Relaxed structures from a DFT study of interstitial H near the interface of pseudomorphic Si0.5Ge0.5 on Si(001)

They can include metastable forms and reference structures, such as a clean host or a free molecule. Learned potentials proposed many of the starting structures, and made any amorphous part.

A periodic cell (Ge120HSi360, net moment 1 μB), relaxed in HSE06:
481
Lattice="12.174 12.174 0 -12.174 12.174 0 0 0 33.1968" pbc="T T T"
Si -0.582 1.814 0.672
Ge -1.831 5.465 0.66
Ge 1.833 6.664 0.713
Si -6.71 7.966 0.686
Si 5.465 7.963 0.683
Ge -3.059 9.161 0.7
Ge 9.117 9.159 0.698
Ge 0.627 10.307 0.698
Si -7.906 11.571 0.725
Si 4.269 11.569 0.724
Ge -4.267 12.768 0.689
Ge 7.909 12.767 0.689
Si -0.583 13.989 0.674
Si -9.13 15.192 0.731
Si 3.044 15.192 0.73
Si -5.503 16.438 0.669
Si 6.672 16.438 0.669
Ge -1.83 17.643 0.665
Ge 1.834 18.84 0.714
Ge 0.633 22.479 0.694
Ge -6.101 6.109 2.049
Ge 6.074 6.108 2.049
Ge -1.176 3.624 2.095
Si 2.413 4.811 2.11
Ge -2.391 7.31 2.12
Si 1.228 8.49 2.119
Si -7.28 9.763 2.094
Si 4.896 9.759 2.09
Si -3.698 10.96 2.124
Si 8.481 10.957 2.122
Ge -12.141 12.189 2.102
Ge 0.024 12.191 2.109
Si -8.521 13.378 2.11
Si 3.653 13.377 2.108
Ge -4.927 14.625 2.106
Ge 7.249 14.624 2.105
Ge -1.177 15.799 2.097
Si 2.413 16.985 2.109
Ge -2.386 19.489 2.128
Si 1.23 20.666 2.122
Si 0.627 4.252 3.517
Ge 4.23 5.471 3.496
Ge -4.276 6.728 3.523
Si -0.54 7.864 3.506
Ge -9.116 9.148 3.506
Ge 3.059 9.143 3.5
Si -5.494 10.362 3.509
Si 6.684 10.356 3.503
Ge 10.328 11.546 3.495
Ge -1.859 11.552 3.505
Si -10.308 12.785 3.512
Si 1.865 12.783 3.509
Si -6.731 13.96 3.517
Si 5.444 13.959 3.513
Ge -3.049 15.213 3.519
Ge 9.128 15.212 3.518
Si 0.628 16.427 3.517
Ge 4.229 17.645 3.496
Ge -4.275 18.901 3.524
Si -0.534 20.047 3.515
Ge 1.226 2.423 4.941
Si 0.024 6.058 4.882
Si 3.648 7.301 4.896
Si -4.892 8.562 4.892
Si 7.287 8.56 4.892
Ge -1.191 9.681 4.887
Si -9.706 11.002 4.903
Si 2.468 10.996 4.893
Si -6.096 12.168 4.898
Si 6.083 12.163 4.887
Ge 1.223 14.595 4.938
Ge -7.311 15.789 4.941
Ge 4.862 15.787 4.937
Si 0.026 18.233 4.883
Si 3.646 19.476 4.896
Ge -1.176 21.868 4.902
Ge -3.677 4.871 4.96
Ge -2.454 13.382 4.989
Ge 9.74 13.375 4.973
Ge -3.678 17.044 4.963
Ge -1.779 5.473 6.345
Ge 1.845 6.652 6.306
Ge -6.702 7.9 6.287
Ge 5.475 7.898 6.285
Ge -3.056 9.085 6.32
Ge 0.638 10.394 6.303
Si -7.909 11.594 6.276
Si 4.269 11.588 6.262
Si -4.329 12.788 6.327
Si 7.867 12.772 6.296
Si 6.687 16.385 6.346
Ge -1.776 17.645 6.344
Ge 1.844 18.832 6.308
Ge -3.048 21.254 6.318
Ge 0.647 22.592 6.335
Si -0.596 1.811 6.373
Si 3.038 3.052 6.363
Si -0.598 13.981 6.369
Si 3.038 15.221 6.358
Si -5.488 16.388 6.353
Si -1.179 3.622 7.722
Si 2.466 4.844 7.744
Ge 1.201 8.515 7.727
Ge -7.325 9.774 7.7
Ge 4.853 9.774 7.694
Ge -3.627 10.986 7.721
Ge 8.556 10.981 7.713
Si -0.005 12.177 7.744
Ge -8.516 13.387 7.743
Ge 3.661 13.376 7.729
Si -4.912 14.585 7.716
Si 7.292 14.566 7.673
Si -1.178 15.793 7.721
Si 2.465 17.017 7.738
Ge 6.082 18.22 7.748
Ge 1.203 20.693 7.738
Si 0.01 0.038 7.784
Si -2.457 7.274 7.755
Ge -6.09 18.221 7.751
Si -2.449 19.445 7.757
Si 4.247 5.435 9.149
Si -4.256 6.691 9.122
Ge 6.707 10.359 9.142
Si -1.791 11.544 9.135
Si 10.382 11.546 9.136
Si 1.805 12.742 9.107
Si -6.689 14.038 9.145
Si 5.528 14.004 9.092
Ge -3.042 15.185 9.074
Ge 9.128 15.184 9.069
Si 4.241 17.611 9.144
Si -4.248 18.86 9.12
Ge 0.632 4.236 9.156
Ge -0.649 7.9 9.178
Ge -9.14 9.146 9.185
Ge 3.035 9.14 9.171
Ge -5.477 10.368 9.15
Si -10.353 12.795 9.16
Ge 0.636 16.412 9.152
Ge -0.645 20.071 9.186
Ge -3.662 4.867 10.514
Si -1.262 9.751 10.549
Si -9.773 11.003 10.536
Si 2.401 10.986 10.525
Ge -2.43 13.355 10.549
Ge 9.739 13.355 10.547
Si 1.231 14.521 10.491
Si -7.34 15.81 10.536
Si 4.906 15.781 10.45
Ge -3.656 17.038 10.515
Si 1.268 2.416 10.573
Si 0.035 6.076 10.56
Ge 3.662 7.253 10.578
Ge -4.861 8.497 10.563
Ge 7.319 8.489 10.561
Ge -6.063 12.238 10.578
Ge 6.117 12.227 10.567
Si 0.037 18.243 10.572
Ge 3.666 19.428 10.589
Si -1.26 21.93 10.553
Si 3.169 14.887 11.678
Ge -1.807 5.5 11.944
Ge 0.585 10.361 11.931
Ge 4.232 11.551 11.937
Ge 0.572 22.579 11.936
Ge -0.576 1.823 11.97
Si 3.053 3.051 11.961
Si 1.821 6.634 11.967
Si -6.682 7.889 11.974
Si 5.501 7.856 11.964
Si -3.051 9.189 11.958
Si 9.124 9.188 11.958
Ge -7.96 11.609 11.953
Si -4.233 12.793 12.011
Si 7.938 12.792 12.007
Ge -0.563 13.979 11.974
Ge -5.503 16.383 11.955
Ge 6.662 16.39 11.956
Ge -1.806 17.671 11.95
Si 1.799 18.884 11.976
H 2.761 16.134 12.65
Ge 1.217 8.484 13.338
Ge -7.288 9.735 13.344
Ge 4.9 9.69 13.338
Si 3.673 13.362 13.348
Ge -1.219 3.668 13.412
Si 2.435 4.849 13.365
Ge -2.487 7.348 13.365
Si -3.613 10.983 13.358
Si 8.561 10.984 13.358
Si -0.018 12.148 13.385
Si 12.148 12.181 13.394
Si -8.526 13.439 13.357
Si -4.835 14.593 13.382
Si 7.337 14.596 13.375
Ge -1.212 15.836 13.411
Ge -6.111 18.235 13.415
Ge 6.051 18.254 13.413
Ge -2.485 19.523 13.369
Ge 1.202 20.714 13.352
Si 2.324 17.356 13.642
Ge -10.348 12.803 14.75
Ge 1.822 12.801 14.737
Si 0.637 4.282 14.764
Si 4.211 5.453 14.798
Si -4.272 6.668 14.795
Ge -0.635 7.952 14.805
Ge 3.063 9.076 14.793
Ge -5.439 10.385 14.774
Ge 6.734 10.381 14.77
Si -1.819 11.562 14.76
Si 10.351 11.568 14.763
Ge -6.691 14.01 14.781
Ge 5.481 14.019 14.772
Si -3.072 15.243 14.784
Si 9.097 15.246 14.782
Si 0.568 16.485 14.847
Si -4.268 18.841 14.796
Ge -0.641 20.136 14.815
Ge 3.064 21.267 14.804
Si 4.248 17.696 14.88
Ge 1.217 2.477 16.2
Si -3.664 4.87 16.17
Ge 0.009 6.075 16.198
Si 3.653 7.252 16.201
Ge -4.86 8.502 16.2
Ge 7.314 8.5 16.199
Si -1.231 9.793 16.192
Ge -9.732 10.966 16.212
Ge 2.443 10.959 16.198
Si -6.09 12.184 16.202
Si 6.079 12.186 16.194
Ge -2.448 13.397 16.164
Ge 9.719 13.401 16.165
Ge 1.223 14.646 16.203
Si -7.312 15.85 16.183
Si 4.859 15.85 16.189
Si -3.662 17.044 16.175
Si -1.238 21.975 16.199
Ge -0.035 18.282 16.256
Si 3.668 19.478 16.253
Si -5.486 16.449 17.542
Si 6.688 16.452 17.544
Si -0.624 1.839 17.582
Si -1.857 5.462 17.563
Si 1.846 6.702 17.59
Si -6.706 7.93 17.611
Si 5.452 7.897 17.572
Si -3.018 9.148 17.576
Si 9.149 9.152 17.582
Si 0.581 10.362 17.573
Si -7.884 11.582 17.588
Si 4.287 11.577 17.578
Si -4.285 12.782 17.572
Si 7.882 12.784 17.57
Si -0.622 14.013 17.585
Si -9.098 15.238 17.58
Si 3.077 15.238 17.586
Si -1.89 17.651 17.605
Si 1.843 18.885 17.604
Si 0.578 22.537 17.58
Si -0.01 0.015 18.936
Si -1.235 3.656 18.937
Si 2.443 4.875 18.944
Si -6.086 6.09 18.934
Si 6.085 6.086 18.93
Si -2.428 7.306 18.92
Si 1.211 8.534 18.925
Si 4.865 9.737 18.926
Si -3.658 10.964 18.932
Si 8.509 10.967 18.933
Si -0.008 12.187 18.936
Si -8.512 13.406 18.936
Si 3.662 13.4 18.934
Si -4.879 14.623 18.915
Si 7.292 14.625 18.916
Si -1.237 15.831 18.944
Si 2.443 17.052 18.949
Si -2.449 19.495 18.947
Si 1.208 20.714 18.939
Si -7.3 9.76 18.955
Si 0.603 4.265 20.286
Si 4.265 5.483 20.3
Si -4.257 6.704 20.284
Si -0.607 7.909 20.287
Si -9.137 9.149 20.296
Si 3.036 9.144 20.286
Si 6.689 10.346 20.291
Si -5.472 10.358 20.305
Si -1.834 11.575 20.292
Si 10.337 11.576 20.292
Si -10.348 12.793 20.286
Si 1.826 12.792 20.285
Si -6.691 14.014 20.294
Si 5.48 14.013 20.294
Si -3.06 15.22 20.294
Si 9.115 15.221 20.291
Si 0.603 16.44 20.289
Si 4.267 17.659 20.303
Si -4.274 18.884 20.298
Si -0.612 20.087 20.297
Si 1.213 2.441 21.646
Si -3.655 4.878 21.647
Si 0.001 6.088 21.649
Si 3.65 7.316 21.646
Si -1.222 9.741 21.641
Si 2.431 10.967 21.647
Si 6.084 12.179 21.644
Si 1.213 14.614 21.646
Si -3.658 17.052 21.648
Si 3.651 19.49 21.649
Si -1.225 21.92 21.647
Si -4.868 8.524 21.651
Si 7.294 8.529 21.66
Si -9.744 10.971 21.653
Si -6.084 12.187 21.654
Si -2.445 13.397 21.653
Si 9.729 13.398 21.652
Si -7.303 15.833 21.658
Si 4.87 15.832 21.658
Si 0 18.264 21.653
Si -0.614 1.832 23.005
Si 3.039 3.049 23.006
Si -1.827 5.481 23.006
Si 1.826 6.701 23.006
Si -6.696 7.919 23.007
Si 5.47 7.921 23.013
Si -3.042 9.132 23.008
Si 9.127 9.134 23.01
Si 0.603 10.353 23.002
Si -7.914 11.575 23.006
Si 4.258 11.573 23.004
Si -4.263 12.788 23.017
Si 7.907 12.783 23.009
Si -0.613 14.005 23.005
Si 3.039 15.223 23.007
Si -5.478 16.442 23.014
Si 6.697 16.442 23.011
Si -1.829 17.655 23.007
Si 1.826 18.876 23.008
Si 0.601 22.53 23.006
Si -0.007 0.006 24.366
Si -1.219 3.656 24.366
Si 2.434 4.875 24.364
Si -6.089 6.092 24.368
Si 6.084 6.093 24.369
Si -2.434 7.306 24.366
Si 1.213 8.527 24.362
Si -7.305 9.745 24.362
Si 4.864 9.747 24.366
Si -3.654 10.957 24.368
Si 8.518 10.959 24.368
Si -0.006 12.178 24.363
Si -8.524 13.398 24.364
Si 3.648 13.397 24.363
Si -4.868 14.615 24.371
Si 7.304 14.611 24.366
Si -1.219 15.83 24.366
Si 2.433 17.049 24.366
Si -2.436 19.481 24.366
Si 1.213 20.702 24.363
Si -3.043 3.043 25.725
Si 0.607 4.268 25.723
Si 4.259 5.479 25.724
Si -4.26 6.696 25.725
Si -0.61 7.917 25.725
Si -9.133 9.135 25.718
Si 3.038 9.136 25.72
Si -5.481 10.348 25.723
Si 6.691 10.348 25.724
Si -1.829 11.568 25.726
Si 10.343 11.569 25.726
Si -10.351 12.79 25.72
Si 1.822 12.788 25.72
Si -6.697 14.004 25.722
Si 5.476 14.003 25.721
Si -3.042 15.219 25.728
Si 0.607 16.442 25.724
Si 4.26 17.653 25.723
Si -4.261 18.871 25.726
Si -0.611 20.092 25.725
Si 1.217 2.442 27.08
Si -3.653 4.867 27.083
Si -0.002 6.092 27.084
Si 3.647 7.307 27.076
Si -4.871 8.521 27.081
Si 7.302 8.522 27.081
Si -1.221 9.742 27.085
Si -9.74 10.962 27.074
Si 2.432 10.962 27.076
Si -6.089 12.175 27.078
Si 6.083 12.175 27.078
Si -2.435 13.393 27.087
Si 9.738 13.393 27.087
Si 1.217 14.615 27.079
Si -7.303 15.827 27.082
Si 4.87 15.826 27.081
Si -3.652 17.043 27.085
Si -0.002 18.266 27.084
Si 3.647 19.48 27.075
Si -1.221 21.917 27.085
Si -0.605 1.828 28.44
Si 3.045 3.047 28.439
Si -1.827 5.477 28.442
Si 1.826 6.701 28.441
Si -6.7 7.906 28.431
Si 5.473 7.907 28.433
Si -3.049 9.133 28.442
Si 9.125 9.133 28.443
Si 0.61 10.354 28.436
Si -7.916 11.567 28.434
Si 4.257 11.567 28.435
Si -4.266 12.782 28.439
Si 7.907 12.782 28.438
Si -0.605 14.002 28.441
Si 3.044 15.221 28.439
Si -5.478 16.43 28.443
Si 6.696 16.429 28.442
Si -1.827 17.652 28.443
Si 1.826 18.875 28.441
Si 0.612 22.528 28.434
Si -1.214 3.65 29.8
Si 2.44 4.874 29.797
Si 6.079 6.081 29.795
Si -2.445 7.302 29.797
Si 1.218 8.532 29.795
Si -7.306 9.734 29.782
Si 4.867 9.734 29.784
Si -3.656 10.961 29.8
Si 8.518 10.961 29.8
Si -12.161 12.178 29.797
Si 0.012 12.178 29.799
Si -8.524 13.392 29.794
Si 3.65 13.392 29.795
Si -4.876 14.601 29.805
Si 7.298 14.6 29.804
Si -1.214 15.825 29.801
Si 2.44 17.049 29.797
Si 6.079 18.255 29.794
Si -2.444 19.477 29.797
Si 1.219 20.706 29.795
Si -0.613 7.917 31.142
Si -5.491 10.347 31.148
Si 6.683 10.346 31.148
Si -1.819 11.573 31.145
Si 10.357 11.572 31.144
Si -0.612 20.091 31.141
Si 0.621 4.252 31.153
Si 4.26 5.477 31.167
Si -4.276 6.693 31.154
Si -9.122 9.132 31.152
Si 3.05 9.132 31.153
Si -10.335 12.778 31.167
Si 1.838 12.778 31.168
Si -6.709 14 31.164
Si 5.465 14 31.164
Si -3.043 15.209 31.154
Si 9.131 15.207 31.152
Si 0.621 16.427 31.154
Si 4.261 17.652 31.168
Si -4.276 18.867 31.154
Si 1.239 2.433 32.528
Si -3.691 4.85 32.496
Si 0.006 6.088 32.479
Si 3.669 7.316 32.516
Si -4.897 8.521 32.506
Si 7.278 8.52 32.505
Si -1.219 9.745 32.492
Si -9.696 10.955 32.522
Si 2.475 10.955 32.524
Si -6.119 12.162 32.509
Si 6.055 12.161 32.509
Si -2.406 13.393 32.514
Si 9.769 13.392 32.513
Si 1.238 14.607 32.529
Si -7.329 15.819 32.534
Si 4.845 15.819 32.534
Si -3.69 17.026 32.499
Si 0.007 18.263 32.48
Si 3.67 19.491 32.517
Si -1.217 21.918 32.491
